Relaxed structures from a DFT study of Tl on C's site at the intrinsic stacking fault on (111) in C (Fd-3m)

They can include metastable forms and reference structures, such as a clean host or a free molecule. Learned potentials proposed many of the starting structures, and made any amorphous part.

A guest at one site (C263Tl, charge -1), relaxed in r2SCAN:
264
Lattice="7.5515 -4.3599 0 0 8.7197 0 0 0 22.6649" pbc="T T T"
C 3.776 -2.18 1.508
C 6.294 -2.18 1.509
C 0.001 0 1.508
C 2.518 0 1.508
C 5.035 0 1.508
C 1.26 2.179 1.508
C 3.777 2.18 1.509
C 6.294 2.18 1.508
C 0.001 4.359 1.508
C 2.518 4.359 1.508
C 5.036 4.36 1.508
C 1.26 6.539 1.509
C 5.035 -2.907 2.02
C 1.26 -0.727 2.021
C 3.776 -0.726 2.019
C 6.293 -0.726 2.02
C 0.001 1.453 2.021
C 2.518 1.453 2.021
C 5.036 1.453 2.02
C 1.26 3.632 2.019
C 3.777 3.633 2.02
C 6.295 3.633 2.019
C 0.001 5.812 2.02
C 2.518 5.812 2.02
C 5.034 -2.906 3.556
C 1.26 -0.728 3.556
C 3.776 -0.726 3.553
C 6.293 -0.726 3.556
C 0.001 1.453 3.556
C 2.519 1.453 3.556
C 5.037 1.454 3.556
C 1.26 3.632 3.553
C 3.778 3.634 3.556
C 6.295 3.634 3.553
C 0.001 5.811 3.556
C 2.518 5.811 3.556
C 6.292 -3.633 4.067
C 5.032 -1.451 4.066
C 1.26 0.726 4.069
C 3.778 0.727 4.067
C 6.294 0.726 4.07
C 0 2.907 4.067
C 2.519 2.907 4.067
C 5.039 2.908 4.066
C 1.26 5.082 4.066
C 3.777 5.086 4.07
C 0.001 7.265 4.067
C 2.519 7.265 4.067
C 6.291 -3.632 5.601
C 5.03 -1.45 5.6
C 7.549 -1.451 5.601
C 1.26 0.726 5.605
C 3.78 0.728 5.601
C 6.294 0.726 5.609
C 2.521 2.909 5.601
C 5.041 2.91 5.6
C 1.26 5.08 5.6
C 3.777 5.086 5.609
C 0.001 7.262 5.601
C 2.519 7.262 5.601
C 3.775 -2.18 6.12
C 6.282 -2.173 6.105
C 2.523 -0.003 6.111
C 5.034 0.001 6.12
C 1.26 2.185 6.111
C 3.789 2.187 6.105
C 6.296 2.18 6.12
C 0.001 4.358 6.12
C 2.519 4.358 6.12
C 5.037 4.361 6.12
C 7.548 4.357 6.111
C 1.26 6.526 6.105
C 6.276 -2.17 7.63
C 2.526 -0.005 7.641
C 1.26 2.189 7.641
C 3.795 2.19 7.63
C 7.544 4.355 7.641
C 1.26 6.519 7.63
C 5.034 0.002 7.664
C 6.297 2.179 7.664
C -0.001 4.357 7.664
C 2.52 4.357 7.664
C 5.037 4.362 7.664
C 3.774 6.539 7.664
C 7.516 -2.886 8.122
C 2.554 1.474 8.122
C 1.26 7.951 8.122
C 5.031 -2.903 8.173
C 3.776 -0.726 8.18
C 6.288 -0.725 8.173
C 5.04 1.457 8.173
C 1.26 3.631 8.18
C 3.783 3.635 8.173
C 6.295 3.634 8.18
C 0.003 5.807 8.173
C 2.517 5.807 8.173
C 7.532 -2.895 9.631
C 2.539 1.465 9.631
C 1.26 7.969 9.631
C 5.033 -2.903 9.721
C 3.773 -0.725 9.734
C 6.289 -0.726 9.721
C 5.038 1.457 9.721
C 1.26 3.629 9.734
C 3.782 3.634 9.721
C 6.297 3.635 9.734
C 0.003 5.808 9.721
C 2.516 5.808 9.721
C 1.26 0.726 9.849
C 6.289 -3.623 10.241
C 7.541 -1.455 10.241
C 5.028 -1.45 10.249
C 3.782 0.737 10.241
C 6.294 0.726 10.241
C 2.53 2.905 10.241
C 5.042 2.91 10.249
C 1.26 5.078 10.249
C 3.777 5.086 10.241
C 0.008 7.257 10.241
C 2.511 7.256 10.241
C 5.017 -1.443 11.823
C 7.484 -1.406 11.846
Tl 1.26 0.726 11.768
C 6.294 0.726 11.816
C 3.852 0.762 11.846
C 7.546 2.823 11.846
C 5.053 2.917 11.823
C 2.587 2.954 11.846
C 1.26 5.066 11.823
C 3.777 5.086 11.816
C 6.218 5.122 11.846
C 2.525 7.183 11.846
C 6.259 -0.677 12.338
C 7.527 1.398 12.338
C 5.096 1.458 12.338
C 3.811 3.682 12.338
C 2.544 5.758 12.338
C 4.975 5.818 12.338
C 3.773 -0.725 12.355
C 1.26 3.629 12.355
C 6.297 3.635 12.355
C 7.243 -2.728 12.49
C 2.828 1.632 12.49
C 1.26 7.635 12.49
C 3.772 -0.724 13.925
C 6.282 -0.711 13.92
C 7.545 1.435 13.92
C 5.055 1.455 13.92
C 1.26 3.628 13.925
C 3.789 3.648 13.92
C 6.298 3.636 13.925
C 2.526 5.795 13.92
C 5.016 5.815 13.92
C 7.49 -2.871 13.96
C 2.58 1.489 13.96
C 1.26 7.921 13.96
C 5.029 -1.45 14.436
C 1.26 0.726 14.441
C 6.294 0.726 14.445
C 5.041 2.91 14.436
C 1.26 5.079 14.436
C 3.777 5.086 14.445
C 7.539 -1.437 14.463
C 3.798 0.729 14.463
C 2.531 2.923 14.463
C 7.544 2.886 14.463
C 6.273 5.089 14.463
C 2.526 7.246 14.463
C 5.035 -1.453 15.98
C 7.55 -1.442 15.989
C 1.26 0.726 15.974
C 3.788 0.723 15.989
C 6.294 0.726 15.985
C 2.521 2.917 15.989
C 5.036 2.907 15.98
C 7.544 2.898 15.989
C 1.26 5.086 15.98
C 3.777 5.086 15.985
C 6.283 5.083 15.989
C 2.526 7.258 15.989
C 3.78 -2.183 16.5
C 6.291 -2.179 16.496
C 2.521 -0.002 16.492
C 5.039 -0.002 16.5
C 1.26 2.183 16.492
C 3.779 2.181 16.496
C 6.291 2.177 16.5
C 0.001 4.364 16.5
C 2.519 4.364 16.5
C 5.032 4.358 16.5
C 7.549 4.358 16.492
C 1.26 6.537 16.496
C 3.779 -2.181 18.034
C 6.293 -2.18 18.032
C 0 -0.001 18.029
C 2.519 -0.001 18.029
C 5.038 -0.002 18.034
C 1.26 2.181 18.029
C 3.778 2.18 18.032
C 6.292 2.179 18.034
C 0.001 4.362 18.034
C 2.518 4.362 18.034
C 5.033 4.358 18.034
C 1.26 6.539 18.032
C 5.036 -2.908 18.546
C 1.26 -0.727 18.541
C 3.778 -0.727 18.544
C 6.295 -0.727 18.546
C 0.001 1.453 18.541
C 2.518 1.453 18.541
C 5.035 1.452 18.546
C 1.26 3.634 18.544
C 3.776 3.633 18.546
C 6.293 3.632 18.544
C 0.001 5.814 18.546
C 2.519 5.814 18.546
C 5.036 -2.907 20.08
C 1.26 -0.727 20.078
C 3.777 -0.727 20.079
C 6.294 -0.727 20.08
C 0.001 1.453 20.078
C 2.518 1.453 20.078
C 5.035 1.453 20.08
C 1.26 3.633 20.079
C 3.776 3.633 20.08
C 6.294 3.633 20.079
C 0.001 5.813 20.08
C 2.518 5.813 20.08
C 6.294 -3.634 20.591
C 2.518 -1.453 20.591
C 5.036 -1.454 20.592
C 1.26 0.726 20.59
C 3.776 0.726 20.591
C 6.294 0.726 20.592
C 0.001 2.906 20.591
C 2.518 2.906 20.591
C 5.035 2.906 20.592
C 1.26 5.086 20.592
C 3.777 5.086 20.592
C 0.001 7.267 20.591
C 6.294 -3.633 22.126
C 2.518 -1.453 22.126
C 5.035 -1.454 22.127
C 1.26 0.726 22.125
C 3.776 0.726 22.126
C 6.294 0.726 22.126
C 0.001 2.906 22.126
C 2.518 2.906 22.126
C 5.035 2.906 22.127
C 1.26 5.086 22.127
C 3.777 5.086 22.126
C 0.001 7.266 22.126
C 3.777 -2.18 22.638
C 6.294 -2.18 22.638
C 0.001 0 22.638
C 2.518 0 22.638
C 5.035 0 22.638
C 1.26 2.179 22.638
C 3.777 2.18 22.638
C 6.294 2.18 22.638
C 0.001 4.359 22.638
C 2.518 4.359 22.638
C 5.036 4.36 22.638
C 1.26 6.54 22.638

A guest at one site (C263Tl, charge -1), relaxed in r2SCAN:
264
Lattice="7.5515 -4.3599 0 0 8.7197 0 0 0 22.6649" pbc="T T T"
C 3.776 -2.18 1.505
C 6.294 -2.18 1.507
C 0.001 0 1.505
C 2.517 0 1.505
C 5.035 0 1.505
C 1.259 2.179 1.505
C 3.776 2.18 1.507
C 6.294 2.18 1.505
C 0.001 4.359 1.505
C 2.518 4.359 1.505
C 5.035 4.36 1.505
C 1.259 6.54 1.507
C 5.035 -2.906 2.017
C 1.259 -0.726 2.018
C 3.775 -0.726 2.015
C 6.293 -0.726 2.017
C 0.001 1.453 2.018
C 2.517 1.453 2.018
C 5.035 1.453 2.017
C 1.259 3.631 2.015
C 3.777 3.634 2.017
C 6.295 3.634 2.015
C 0.001 5.813 2.017
C 2.518 5.813 2.017
C 3.774 -0.725 3.548
C 1.259 3.63 3.548
C 6.296 3.635 3.548
C 5.034 -2.906 3.552
C 1.259 -0.726 3.555
C 6.292 -0.726 3.552
C 0.001 1.453 3.555
C 2.518 1.453 3.555
C 5.036 1.454 3.552
C 3.778 3.634 3.552
C 0.001 5.812 3.552
C 2.518 5.812 3.552
C 6.294 -3.633 4.064
C 2.518 -1.453 4.064
C 5.029 -1.45 4.059
C 1.259 0.727 4.071
C 3.776 0.727 4.064
C 6.294 0.727 4.065
C 0.001 2.907 4.064
C 2.518 2.907 4.064
C 5.041 2.91 4.059
C 1.259 5.079 4.059
C 3.776 5.086 4.065
C 0.001 7.266 4.064
C 6.291 -3.63 5.599
C 7.548 -1.452 5.599
C 5.025 -1.447 5.589
C 1.259 0.727 5.612
C 3.779 0.73 5.599
C 6.294 0.727 5.603
C 2.522 2.907 5.599
C 5.045 2.912 5.589
C 1.259 5.075 5.589
C 3.776 5.087 5.603
C 0.002 7.262 5.599
C 2.517 7.262 5.599
C 6.273 -2.168 6.092
C 2.52 -0.001 6.121
C 5.032 0.003 6.113
C 7.551 -0.004 6.113
C 1.259 2.182 6.121
C 3.797 2.192 6.092
C 6.298 2.181 6.113
C 2.519 4.356 6.113
C 5.038 4.363 6.113
C 7.55 4.359 6.121
C 1.259 6.516 6.092
C 3.772 6.541 6.113
C 6.262 -2.162 7.608
C 3.808 2.198 7.608
C 1.259 6.503 7.608
C 2.527 -0.005 7.662
C 5.034 0.007 7.656
C 7.547 -0.004 7.656
C 1.259 2.19 7.662
C 6.3 2.177 7.656
C 2.523 4.356 7.656
C 5.036 4.367 7.656
C 7.543 4.355 7.662
C 3.77 6.537 7.656
C 7.488 -2.87 8.135
C 2.582 1.49 8.135
C 1.259 7.919 8.135
C 3.777 -0.727 8.177
C 6.28 -0.716 8.166
C 7.55 1.436 8.166
C 5.051 1.46 8.166
C 1.259 3.634 8.177
C 3.79 3.644 8.166
C 6.293 3.633 8.177
C 2.52 5.796 8.166
C 5.019 5.82 8.166
C 7.247 -2.73 9.599
C 2.823 1.63 9.599
C 1.259 7.64 9.599
C 3.773 -0.725 9.722
C 6.257 -0.681 9.731
C 7.531 1.398 9.731
C 5.093 1.462 9.731
C 1.259 3.63 9.722
C 6.297 3.635 9.722
C 3.813 3.679 9.731
C 2.539 5.758 9.731
C 4.977 5.822 9.731
C 5.016 -1.442 10.247
C 7.481 -1.405 10.227
C 6.294 0.727 10.243
C 3.854 0.764 10.227
C 7.546 2.821 10.227
C 5.054 2.917 10.247
C 2.589 2.955 10.227
C 1.259 5.065 10.247
C 3.776 5.086 10.243
C 6.216 5.124 10.227
C 2.524 7.181 10.227
Tl 1.259 0.727 10.273
C 6.289 -3.623 11.831
C 5.03 -1.45 11.822
C 7.541 -1.454 11.831
C 3.781 0.737 11.831
C 6.294 0.727 11.823
C 2.529 2.905 11.831
C 5.04 2.91 11.822
C 1.259 5.08 11.822
C 3.776 5.086 11.823
C 0.007 7.258 11.831
C 2.511 7.258 11.831
C 1.259 0.727 12.186
C 3.774 -0.725 12.341
C 1.259 3.631 12.341
C 6.296 3.634 12.341
C 5.031 -2.905 12.35
C 7.537 -2.898 12.44
C 6.291 -0.724 12.35
C 2.533 1.462 12.44
C 5.038 1.455 12.35
C 3.779 3.636 12.35
C 0 5.809 12.35
C 2.518 5.809 12.35
C 1.259 7.976 12.44
C 5.029 -2.904 13.921
C 3.772 -0.724 13.92
C 6.288 -0.723 13.921
C 5.041 1.456 13.921
C 1.259 3.628 13.92
C 3.782 3.637 13.921
C 6.298 3.636 13.92
C 0 5.806 13.921
C 2.518 5.806 13.921
C 7.52 -2.888 13.979
C 2.55 1.472 13.979
C 1.259 7.956 13.979
C 5.03 -1.451 14.436
C 6.294 0.727 14.438
C 5.04 2.909 14.436
C 1.259 5.081 14.436
C 3.776 5.086 14.438
C 7.544 -1.444 14.458
C 1.259 0.727 14.479
C 3.788 0.729 14.458
C 2.526 2.916 14.458
C 7.548 2.895 14.458
C 6.282 5.089 14.458
C 2.522 7.255 14.458
C 5.034 -1.453 15.979
C 7.551 -1.445 15.988
C 1.259 0.727 15.997
C 3.785 0.724 15.988
C 6.294 0.727 15.98
C 2.519 2.915 15.988
C 5.036 2.907 15.979
C 7.546 2.901 15.988
C 1.259 5.085 15.979
C 3.776 5.086 15.98
C 6.285 5.084 15.988
C 2.524 7.261 15.988
C 3.779 -2.182 16.497
C 6.291 -2.179 16.495
C 2.522 -0.002 16.5
C 5.038 -0.001 16.497
C 1.259 2.184 16.5
C 3.779 2.181 16.495
C 6.291 2.178 16.497
C 0 4.363 16.497
C 2.518 4.363 16.497
C 5.032 4.359 16.497
C 7.548 4.358 16.5
C 1.259 6.537 16.495
C 3.778 -2.181 18.032
C 6.293 -2.179 18.03
C 2.52 -0.001 18.032
C 5.037 -0.001 18.032
C 1.259 2.182 18.032
C 3.777 2.18 18.03
C 6.291 2.179 18.032
C 0.001 4.362 18.032
C 2.518 4.362 18.032
C 5.033 4.359 18.032
C 7.55 4.359 18.032
C 1.259 6.539 18.03
C 5.035 -2.907 18.543
C 1.259 -0.727 18.542
C 3.778 -0.728 18.544
C 6.294 -0.726 18.543
C 0 1.454 18.542
C 2.518 1.454 18.542
C 5.035 1.453 18.543
C 1.259 3.635 18.544
C 3.776 3.633 18.543
C 6.292 3.632 18.544
C 0 5.814 18.543
C 2.518 5.814 18.543
C 5.035 -2.907 20.078
C 1.259 -0.727 20.077
C 3.777 -0.727 20.078
C 6.294 -0.727 20.078
C 0 1.453 20.077
C 2.518 1.453 20.077
C 5.035 1.453 20.078
C 1.259 3.634 20.078
C 3.776 3.633 20.078
C 6.293 3.633 20.078
C 0 5.814 20.078
C 2.518 5.814 20.078
C 6.294 -3.633 20.589
C 2.518 -1.453 20.589
C 5.035 -1.454 20.59
C 1.259 0.727 20.588
C 3.776 0.727 20.589
C 6.294 0.727 20.589
C 0.001 2.907 20.589
C 2.518 2.907 20.589
C 5.035 2.906 20.59
C 1.259 5.087 20.59
C 3.776 5.086 20.589
C 0.001 7.266 20.589
C 6.294 -3.633 22.124
C 2.518 -1.453 22.124
C 5.035 -1.453 22.124
C 1.259 0.727 22.123
C 3.776 0.727 22.124
C 6.294 0.727 22.124
C 0.001 2.906 22.124
C 2.518 2.906 22.124
C 5.035 2.906 22.124
C 1.259 5.087 22.124
C 3.776 5.086 22.124
C 0.001 7.267 22.124
C 3.776 -2.18 22.636
C 6.294 -2.18 22.636
C 0.001 0 22.635
C 2.517 0 22.635
C 5.035 0 22.636
C 1.259 2.179 22.635
C 3.776 2.18 22.636
C 6.294 2.18 22.636
C 0.001 4.36 22.636
C 2.518 4.36 22.636
C 5.035 4.36 22.636
C 1.259 6.54 22.636

A guest at one site (C263Tl, charge -1), relaxed in r2SCAN:
264
Lattice="7.5515 -4.3599 0 0 8.7197 0 0 0 22.6649" pbc="T T T"
C 6.292 -2.179 1.5
C 0.001 0 1.497
C 2.517 -0.001 1.501
C 5.034 0 1.497
C 7.551 0.001 1.5
C 1.258 2.18 1.501
C 3.777 2.18 1.501
C 6.294 2.181 1.5
C 2.517 4.359 1.497
C 5.036 4.361 1.5
C 1.259 6.538 1.5
C 3.776 6.538 1.5
C 5.035 -2.907 2.013
C 7.55 -2.906 2.011
C 3.777 -0.728 2.011
C 6.29 -0.725 2.009
C 2.518 1.453 2.013
C 5.036 1.454 2.011
C 1.258 3.634 2.011
C 3.777 3.634 2.011
C 6.297 3.635 2.009
C 0 5.813 2.013
C 2.518 5.809 2.009
C 1.258 7.992 2.011
C 7.548 -2.905 3.545
C 3.777 -0.73 3.545
C 6.288 -0.724 3.543
C 2.517 1.453 3.55
C 5.038 1.455 3.545
C 1.256 3.636 3.545
C 3.779 3.636 3.545
C 6.298 3.636 3.543
C 2.517 5.807 3.543
C 1.258 7.989 3.545
C 5.035 -2.907 3.551
C 0 5.813 3.551
C 7.54 -1.447 4.048
C 5.046 2.913 4.048
C 2.517 7.253 4.048
C 6.293 -3.632 4.063
C 5.034 -1.454 4.063
C 1.254 0.724 4.056
C 3.781 0.724 4.056
C 6.293 0.728 4.063
C 2.517 2.912 4.056
C 1.258 5.086 4.063
C 3.777 5.086 4.063
C 0.001 7.266 4.063
C 6.292 -3.632 5.606
C 5.034 -1.455 5.606
C 7.535 -1.443 5.574
C 1.25 0.721 5.586
C 3.785 0.721 5.586
C 6.294 0.728 5.606
C 2.518 2.917 5.586
C 5.052 2.916 5.574
C 1.257 5.086 5.606
C 3.778 5.086 5.606
C 2.518 7.247 5.574
C 0.001 7.265 5.606
C 6.291 -2.179 6.116
C 2.518 -0.043 6.067
C 5.039 -0.002 6.119
C 7.55 0.001 6.116
C 1.222 2.201 6.067
C 3.813 2.201 6.067
C 6.295 2.181 6.116
C 2.518 4.364 6.119
C 5.037 4.361 6.116
C 7.548 4.358 6.119
C 1.259 6.537 6.116
C 3.776 6.537 6.116
C 2.518 -0.021 7.579
C 1.241 2.19 7.579
C 3.794 2.19 7.579
C 3.778 -2.177 7.667
C 6.295 -2.183 7.667
C 5.042 -0.004 7.67
C 6.291 2.177 7.667
C 0.004 4.36 7.667
C 2.518 4.368 7.67
C 5.031 4.36 7.667
C 7.545 4.356 7.67
C 1.257 6.543 7.667
C 2.517 1.453 7.789
C 5.035 -2.907 8.182
C 7.547 -2.916 8.182
C 3.787 -0.727 8.182
C 6.303 -0.733 8.188
C 5.04 1.444 8.182
C 1.264 3.642 8.182
C 3.771 3.642 8.182
C 6.283 3.627 8.188
C 0 5.813 8.182
C 2.518 5.825 8.188
C 1.248 7.993 8.182
C 5.035 -2.907 9.734
C 6.311 -0.737 9.741
Tl 2.518 1.453 9.712
C 6.276 3.623 9.741
C 0 5.813 9.734
C 2.518 5.833 9.741
C 7.478 -2.937 9.765
C 3.839 -0.776 9.765
C 5.109 1.423 9.765
C 1.248 3.712 9.765
C 3.787 3.712 9.765
C 1.196 7.944 9.765
C 2.518 -1.451 10.272
C 5.067 -1.503 10.252
C 6.352 0.723 10.252
C 0.003 2.905 10.272
C 5.032 2.905 10.272
C 7.519 2.857 10.252
C 1.233 5.139 10.252
C 3.802 5.139 10.252
C 6.234 5.083 10.252
C 0.944 0.545 10.413
C 4.091 0.545 10.413
C 2.518 3.27 10.413
C 5.046 -1.469 11.836
C 2.518 -1.448 11.843
C 6.313 0.725 11.836
C 0.005 2.904 11.843
C 5.03 2.904 11.843
C 7.541 2.891 11.836
C 1.251 5.104 11.836
C 3.784 5.104 11.836
C 6.274 5.084 11.836
C 1.194 0.689 11.879
C 3.842 0.689 11.879
C 2.518 2.982 11.879
C 5.035 -2.907 12.364
C 7.529 -2.909 12.385
C 3.79 -0.745 12.385
C 6.299 -0.73 12.356
C 2.518 1.453 12.369
C 5.057 1.451 12.385
C 6.288 3.63 12.356
C 1.25 3.654 12.385
C 3.785 3.654 12.385
C 0 5.813 12.364
C 2.518 5.82 12.356
C 1.246 7.975 12.385
C 5.035 -2.907 13.927
C 7.542 -2.903 13.934
C 3.778 -0.737 13.934
C 6.292 -0.726 13.923
C 2.518 1.453 13.921
C 5.045 1.457 13.934
C 1.251 3.64 13.934
C 3.784 3.64 13.934
C 6.294 3.634 13.923
C 0 5.813 13.927
C 2.518 5.812 13.923
C 1.257 7.982 13.934
C 5.036 -1.456 14.445
C 7.547 -1.451 14.448
C 1.257 0.725 14.442
C 3.778 0.725 14.442
C 6.296 0.727 14.445
C 2.518 2.909 14.442
C 5.039 2.909 14.448
C 7.55 2.904 14.445
C 1.258 5.089 14.445
C 3.777 5.089 14.445
C 6.29 5.086 14.445
C 2.518 7.261 14.448
C 5.036 -1.454 15.979
C 7.55 -1.452 15.98
C 1.258 0.726 15.976
C 3.777 0.726 15.976
C 6.295 0.726 15.979
C 2.518 2.907 15.976
C 5.036 2.907 15.98
C 7.55 2.906 15.979
C 1.259 5.088 15.979
C 3.776 5.088 15.979
C 6.292 5.085 15.979
C 2.518 7.264 15.98
C 3.777 -2.18 16.492
C 6.293 -2.18 16.492
C 0 0 16.49
C 2.518 0 16.488
C 5.035 0 16.49
C 1.259 2.18 16.488
C 3.776 2.18 16.488
C 6.293 2.179 16.492
C 0.001 4.36 16.492
C 2.518 4.361 16.49
C 5.034 4.36 16.492
C 1.258 6.54 16.492
C 3.776 -2.18 18.026
C 6.293 -2.18 18.026
C 0 0 18.025
C 2.518 0 18.024
C 5.035 0 18.025
C 1.259 2.18 18.024
C 3.776 2.18 18.024
C 6.293 2.18 18.026
C 0.001 4.36 18.026
C 2.518 4.36 18.025
C 5.034 4.36 18.026
C 1.259 6.54 18.026
C 5.035 -2.907 18.538
C 1.259 -0.726 18.537
C 3.776 -0.726 18.537
C 6.293 -0.727 18.537
C 0.001 1.453 18.537
C 2.518 1.453 18.536
C 5.034 1.453 18.537
C 1.259 3.633 18.537
C 3.776 3.633 18.537
C 6.293 3.633 18.537
C 0 5.813 18.538
C 2.518 5.813 18.537
C 5.035 -2.907 20.072
C 1.259 -0.726 20.071
C 3.776 -0.726 20.071
C 6.293 -0.727 20.072
C 0.001 1.453 20.071
C 2.518 1.453 20.071
C 5.034 1.453 20.071
C 1.259 3.633 20.071
C 3.776 3.633 20.071
C 6.293 3.633 20.072
C 0 5.813 20.072
C 2.518 5.813 20.072
C 6.293 -3.633 20.583
C 2.518 -1.453 20.583
C 5.035 -1.453 20.583
C 1.259 0.727 20.583
C 3.776 0.727 20.583
C 6.293 0.727 20.583
C 0 2.907 20.583
C 2.518 2.906 20.583
C 5.035 2.907 20.583
C 1.259 5.086 20.583
C 3.776 5.086 20.583
C 0.001 7.266 20.583
C 6.293 -3.633 22.118
C 2.517 -1.454 22.118
C 5.034 -1.453 22.118
C 1.259 0.727 22.118
C 3.776 0.727 22.118
C 6.293 0.727 22.118
C 0 2.907 22.118
C 2.517 2.906 22.118
C 5.035 2.907 22.118
C 1.259 5.086 22.118
C 3.776 5.086 22.118
C 0.001 7.266 22.118
C 3.776 -2.181 22.63
C 6.293 -2.18 22.63
C 0.001 0 22.629
C 2.518 0 22.63
C 5.034 0 22.629
C 1.259 2.18 22.63
C 3.776 2.18 22.63
C 6.294 2.18 22.63
C 0 4.36 22.63
C 2.517 4.359 22.629
C 5.035 4.36 22.63
C 1.259 6.539 22.63
